Relaxed surfaces of Rb2Ba3RhTa3O13 (Cmcm)

Miller indices refer to the conventional cell with roughly a = 5.7 Å, b = 38.6 Å, c = 5.7 Å. A slab's termination, or an adsorbate's site, needn't be the most stable one. Unless it was free, the lattice is the bulk crystal's, which may come from another functional.

A (112) slab (30 Ba, 130 O, 20 Rb, 10 Rh and 30 Ta atoms), relaxed in r2SCAN+rVV10:
220
Lattice="12.7316 0 0 2.5463 19.4045 0 0 0 29.3913" pbc="T T F"
O 4.265 3.853 7.797
O 4.084 7.814 8.224
Rb 8.347 18.159 8.156
O 5.45 16.915 8.485
O 5.751 1.636 8.571
O 10.524 11.82 8.564
Rb 2.757 1.683 8.66
Ta 5.759 3.46 8.754
O 10.464 15.925 8.827
O 5.854 5.749 8.869
Ba 12.103 5.671 8.899
Ta 5.736 7.637 9.02
O 5.737 9.753 9.015
O 7.754 3.707 9.053
Ba 12.196 9.878 9.092
O 5.612 13.767 9.063
Rh 5.947 11.628 9.223
Ba 12.152 13.802 9.219
O 1.163 3.855 9.309
Rb 12.216 18.182 9.396
O 1.14 7.61 9.492
O 7.654 7.765 9.481
Ta 5.98 15.535 9.525
O 9.585 1.696 9.68
Ba 3.146 5.596 9.679
O 14.009 11.703 9.684
O 7.767 11.963 9.658
O 9.647 5.562 9.928
O 7.771 15.769 9.938
Ta 9.428 3.479 10.025
O 14.058 15.692 9.991
Rh 9.501 7.657 10.145
Ba 3.124 9.575 10.115
O 9.608 9.711 10.199
Ta 9.635 11.737 10.19
O 5.105 3.591 10.531
O 11.411 3.616 10.456
Ba 3.063 13.576 10.455
O 9.724 13.726 10.534
Ta 9.762 15.885 10.52
Rb 3.276 17.961 10.531
O 11.485 7.616 10.721
O 9.594 17.731 10.737
O 5.124 7.608 10.793
O 0.703 1.482 10.876
O 4.942 11.594 10.887
Rb 6.983 1.119 11.023
Ta 0.617 3.3 11.035
O 11.456 11.626 11.052
O 5.097 15.696 11.177
Ba 7.02 5.572 11.293
O 13.298 5.574 11.306
Ta 13.376 7.547 11.37
O 11.533 15.689 11.355
O 13.394 9.548 11.481
Ba 7.116 9.601 11.487
Rh 13.404 11.612 11.62
O 2.516 3.517 11.773
O 8.812 3.476 11.78
O 13.395 13.662 11.751
Ta 13.488 15.782 11.775
Ba 7.197 13.543 11.882
O 2.525 7.504 11.973
O 8.948 7.487 12.02
O 13.5 17.633 11.952
Rb 7.103 17.974 12.085
Rb 10.849 1.093 12.215
O 8.941 11.572 12.211
O 4.427 1.489 12.309
O 2.614 11.568 12.263
Ta 4.386 3.323 12.398
O 4.438 5.404 12.543
O 2.633 15.517 12.515
Ba 10.843 5.472 12.583
O 8.932 15.563 12.572
Rh 4.443 7.442 12.683
O 4.45 9.523 12.777
Ba 10.811 9.53 12.754
Ta 4.462 11.486 12.913
O 4.515 13.509 12.945
O 12.697 3.385 13.018
Ba 10.858 13.512 13.002
O 6.336 3.422 13.057
Ta 4.49 15.694 13.22
O 4.494 17.526 13.22
O 6.403 7.427 13.295
O 12.738 7.471 13.281
Rb 10.883 17.867 13.279
Rb 1.867 1.02 13.46
O 6.352 11.465 13.465
O 8.243 1.342 13.564
O 12.744 11.47 13.625
Ta 8.185 3.159 13.776
Ba 1.845 5.38 13.768
O 8.266 5.379 13.794
O 6.379 15.48 13.771
O 12.815 15.503 13.824
Ta 8.272 7.388 13.965
Ba 1.886 9.4 14.045
O 8.289 9.363 14.024
Rh 8.298 11.434 14.166
O 3.774 3.336 14.348
O 10.128 3.32 14.291
Ba 1.922 13.434 14.296
O 8.294 13.488 14.335
Ta 8.345 15.61 14.445
O 3.775 7.316 14.626
O 10.144 7.343 14.554
O 8.298 17.453 14.568
Rb 14.683 17.817 14.55
Rb 5.688 0.919 14.841
O 12.073 1.283 14.823
O 3.864 11.42 14.765
O 10.227 11.393 14.837
Ta 12.026 3.126 14.946
O 3.866 15.4 15.044
O 12.076 5.248 15.056
Ba 5.717 5.302 15.095
O 10.242 15.416 15.1
Rh 12.073 7.303 15.226
Ba 5.753 9.336 15.346
O 12.081 9.373 15.368
Ta 12.099 11.348 15.426
O 7.555 3.233 15.568
O 1.26 3.256 15.62
Ba 5.794 13.356 15.623
O 12.104 13.357 15.597
Ta 12.186 15.577 15.615
O 7.627 7.267 15.766
O 12.128 17.395 15.828
O 1.287 7.271 15.927
Rb 5.772 17.716 15.931
Rb 9.488 0.87 16.112
O 7.633 11.265 16.111
O 13.968 11.309 16.096
O 3.145 1.211 16.171
Ta 3.149 3.043 16.171
O 14.035 15.314 16.334
O 3.124 5.227 16.447
Ba 9.513 5.224 16.389
O 7.673 15.351 16.373
Ta 3.177 7.25 16.478
O 3.189 9.213 16.614
Ba 9.559 9.207 16.637
Rh 3.197 11.294 16.708
O 11.439 3.173 16.82
O 3.202 13.332 16.848
Ba 9.528 13.264 16.808
O 5.006 3.219 16.876
Ta 3.253 15.413 16.993
O 5.025 7.168 17.129
O 3.212 17.247 17.083
O 11.43 7.164 17.18
Rb 9.522 17.643 17.176
Rb 0.536 0.762 17.306
O 6.87 1.104 17.44
O 5.114 11.232 17.418
O 11.422 11.249 17.371
Ba 13.174 5.193 17.51
Ta 6.882 2.954 17.616
O 6.975 5.074 17.641
O 5.123 15.219 17.618
O 11.558 15.26 17.611
Rh 6.966 7.124 17.772
Ba 13.255 9.135 17.904
O 6.977 9.188 17.911
O 8.837 3.047 18.036
Ta 6.994 11.189 18.022
O 7.073 13.162 18.085
Ba 13.351 13.164 18.098
O 2.542 3.04 18.215
O 8.915 7.11 18.339
Ta 7.023 15.437 18.356
Rb 13.387 17.618 18.368
O 2.697 7.142 18.504
O 6.936 17.254 18.516
O 2.515 11.128 18.599
O 10.776 1.005 18.654
O 8.886 11.12 18.67
Rb 4.363 0.775 18.86
Ta 10.609 2.851 18.871
O 10.647 5.01 18.858
Ba 4.577 5.16 18.937
O 2.534 15.145 18.86
O 8.96 15.12 18.935
Ta 10.736 6.999 19.201
O 10.763 9.025 19.192
Rh 10.87 11.079 19.246
Ba 4.515 9.161 19.276
O 6.313 3.044 19.4
Ta 10.943 15.257 19.366
O 12.6 2.967 19.453
O 10.724 13.175 19.463
O 12.604 6.773 19.733
O 6.362 7.033 19.708
Ba 4.493 13.141 19.712
O 10.786 17.041 19.711
Ta 1.659 3.201 19.866
O 12.716 10.971 19.91
O 6.499 11.126 19.899
Rb 8.155 0.554 19.995
O 6.476 14.882 20.082
Ba 8.219 4.935 20.172
Rh 1.692 7.109 20.168
O 2.028 4.97 20.328
Ba 8.175 8.858 20.299
O 12.617 15.029 20.338
O 1.902 8.983 20.376
Ta 1.903 11.099 20.371
O 1.785 12.987 20.522
Ba 8.268 13.065 20.492
O 9.907 2.812 20.564
Ta 14.612 15.277 20.638
Rb 4.882 17.054 20.731
O 9.847 6.916 20.828
O 14.62 17.1 20.82
O 2.189 1.822 20.906
Rb 12.024 0.577 21.235
O 3.555 10.923 21.168
O 3.374 14.883 21.594

A (112) slab (30 Ba, 130 O, 20 Rb, 10 Rh and 30 Ta atoms), relaxed in r2SCAN+rVV10:
220
Lattice="12.7316 0 0 2.5463 19.4045 0 0 0 29.3775" pbc="T T F"
O 1.305 3.048 7.566
O 6.729 3.842 8.02
Rb 8.459 1.804 8.088
O 6.697 7.879 8.29
O 12.981 11.891 8.493
O 1.847 5.911 8.61
O 13.12 15.87 8.636
Ta 2.159 4.079 8.739
Ba 8.33 5.832 8.684
Rh 2.122 7.971 8.981
O 1.922 9.872 9.021
O 3.958 3.669 9.094
Ba 8.375 9.705 9.07
O 10.213 3.838 9.163
Rb 12.281 1.433 9.321
Ta 1.908 11.931 9.295
O 3.945 7.626 9.363
O 10.207 7.836 9.42
O 2.039 13.838 9.369
Ba 8.29 13.856 9.449
Rb 8.325 18.199 9.482
O 5.944 1.668 9.63
Ta 5.922 3.52 9.621
Ta 14.661 16.066 9.573
O 14.769 17.892 9.617
O 3.832 11.759 9.756
O 10.05 11.899 9.777
Ba 11.968 5.839 9.906
Ta 5.814 7.711 9.912
O 3.935 15.773 9.89
O 5.883 5.721 9.982
Ba 12.034 9.872 10.122
O 10.012 15.711 10.076
O 5.8 9.74 10.204
Ba 12.038 13.905 10.174
O 1.323 3.689 10.388
Rh 5.683 11.755 10.418
O 7.714 3.672 10.543
O 5.842 13.868 10.469
O 1.096 7.78 10.611
O 5.893 17.659 10.561
Rb 12.079 18.031 10.599
Rb 3.327 1.244 10.82
O 9.662 1.62 10.797
O 7.642 7.716 10.777
Ta 5.602 15.854 10.84
Ta 9.65 3.476 10.915
O 7.67 11.73 11.001
O 14.029 11.757 11.059
O 9.599 5.6 11.205
Ba 3.385 5.696 11.322
Rh 9.592 7.649 11.344
O 7.597 15.687 11.265
O 14.013 15.739 11.334
Ba 3.299 9.664 11.479
O 9.575 9.714 11.49
O 5.112 3.583 11.73
O 11.55 3.631 11.691
Ta 9.565 11.698 11.651
Ba 3.185 13.669 11.833
O 9.497 13.68 11.837
O 5.125 7.622 11.936
Ta 9.532 15.905 11.908
O 11.526 7.609 11.987
O 9.517 17.748 11.992
Rb 7.081 1.226 12.132
O 0.711 1.564 12.123
Rb 3.2 18.132 12.107
Ta 0.674 3.378 12.347
O 5.131 11.698 12.299
O 11.438 11.666 12.251
Ba 7.04 5.566 12.432
O 13.419 5.593 12.405
Ta 13.372 7.596 12.634
O 4.999 15.722 12.594
O 11.429 15.658 12.562
Ba 6.991 9.554 12.748
O 13.366 9.566 12.768
O 2.563 3.531 12.966
O 9.013 3.468 12.997
Rh 13.352 11.637 12.956
Ba 7.029 13.595 13.147
O 13.342 13.675 13.099
O 2.534 7.542 13.176
Ta 13.322 15.734 13.249
O 8.925 7.507 13.343
O 13.333 17.579 13.332
Rb 10.865 1.076 13.381
Rb 6.997 17.954 13.375
O 4.468 1.45 13.46
O 8.923 11.538 13.549
Ta 4.516 3.294 13.564
O 2.583 11.574 13.566
Ba 10.834 5.473 13.723
O 4.489 5.421 13.757
O 8.865 15.585 13.845
Rh 4.48 7.478 13.879
O 2.512 15.565 13.863
Ba 10.801 9.503 14.05
O 4.466 9.554 14.026
O 12.779 3.413 14.22
Ta 4.451 11.519 14.236
O 6.43 3.389 14.262
O 4.447 13.54 14.334
Ba 10.761 13.525 14.331
O 12.777 7.418 14.482
O 6.408 7.425 14.552
Ta 4.373 15.734 14.625
O 4.404 17.567 14.64
Rb 10.772 17.859 14.605
O 8.328 1.337 14.738
Rb 1.96 1.044 14.772
Ta 8.358 3.17 14.752
O 6.323 11.479 14.825
O 12.686 11.486 14.895
Ba 1.971 5.378 15.047
O 8.285 5.363 15.044
Ta 8.28 7.384 15.142
O 6.302 15.515 15.116
O 12.684 15.491 15.157
Ba 1.931 9.4 15.328
O 8.266 9.349 15.351
O 3.866 3.318 15.533
O 10.219 3.338 15.514
Rh 8.252 11.425 15.498
O 8.243 13.483 15.621
Ba 1.898 13.43 15.654
O 10.149 7.329 15.812
O 3.808 7.365 15.829
Ta 8.216 15.609 15.814
O 8.264 17.453 15.918
Rb 5.735 0.949 16.002
O 12.13 1.325 16.046
O 3.807 11.397 16.034
Rb 14.598 17.827 15.996
Ta 12.141 3.17 16.129
Ba 5.703 5.309 16.231
O 10.198 11.361 16.202
O 12.121 5.228 16.278
Rh 12.111 7.266 16.422
O 3.719 15.435 16.38
O 10.169 15.372 16.412
Ba 5.74 9.349 16.63
O 12.098 9.338 16.609
Ta 12.091 11.307 16.744
O 1.302 3.245 16.816
O 7.733 3.182 16.784
Ba 5.692 13.338 16.946
O 12.045 13.31 16.972
Ta 12.058 15.526 17.031
O 1.294 7.237 17.127
O 7.601 7.206 17.079
Rb 5.651 17.678 17.245
Rb 9.532 0.771 17.27
O 12.021 17.34 17.254
O 3.215 1.155 17.386
O 7.606 11.282 17.442
O 13.938 11.294 17.391
Ta 3.2 2.998 17.469
O 3.235 5.223 17.541
Ba 9.547 5.234 17.544
O 7.62 15.32 17.647
Ta 3.166 7.205 17.726
O 13.914 15.272 17.686
O 3.157 9.189 17.887
Ba 9.432 9.239 17.899
O 11.45 3.164 18.044
Rh 3.139 11.255 18.034
O 5.135 3.216 18.113
Ba 9.346 13.207 18.056
O 3.133 13.304 18.173
O 11.435 7.146 18.319
O 5.062 7.173 18.376
Ta 7.13 3.05 18.537
Ta 3.081 15.427 18.463
O 5.09 11.187 18.601
O 3.07 17.283 18.581
Rb 9.404 17.659 18.557
Rb 0.652 0.872 18.779
O 6.839 1.244 18.817
O 11.636 11.123 18.767
O 5.018 15.231 18.835
O 6.89 5.035 18.908
Rh 7.049 7.148 18.96
O 11.408 15.214 18.989
Ba 0.694 4.998 19.203
O 6.932 9.163 19.174
O 2.72 3.193 19.302
Ba 13.429 9.031 19.256
O 6.849 13.182 19.395
O 8.797 3.131 19.488
Ta 6.918 11.192 19.466
Ba 13.495 13.065 19.471
O 2.682 7.004 19.601
O 8.899 7.144 19.621
O 6.787 17.235 19.748
O 10.694 1.011 19.76
Ta 10.802 2.838 19.805
Ta 6.809 15.383 19.757
Rb 4.407 0.704 19.895
Ba 4.442 5.048 19.929
O 10.693 5.065 20.009
O 2.525 11.067 19.958
O 8.786 11.277 20.015
Ta 10.823 6.972 20.082
Rb 13.183 17.47 20.057
O 2.519 15.065 20.215
Ba 4.357 9.198 20.307
O 8.773 15.234 20.284
O 10.809 9.031 20.356
Rh 10.609 10.933 20.397
Ta 10.572 14.824 20.639
O 12.343 3.033 20.741
Ba 4.402 13.071 20.694
O 10.885 12.993 20.767
O 12.482 7.012 20.885
O 6.035 11.024 21.088
Rb 4.273 17.099 21.289
O 6.002 15.061 21.357
O 11.427 15.855 21.811
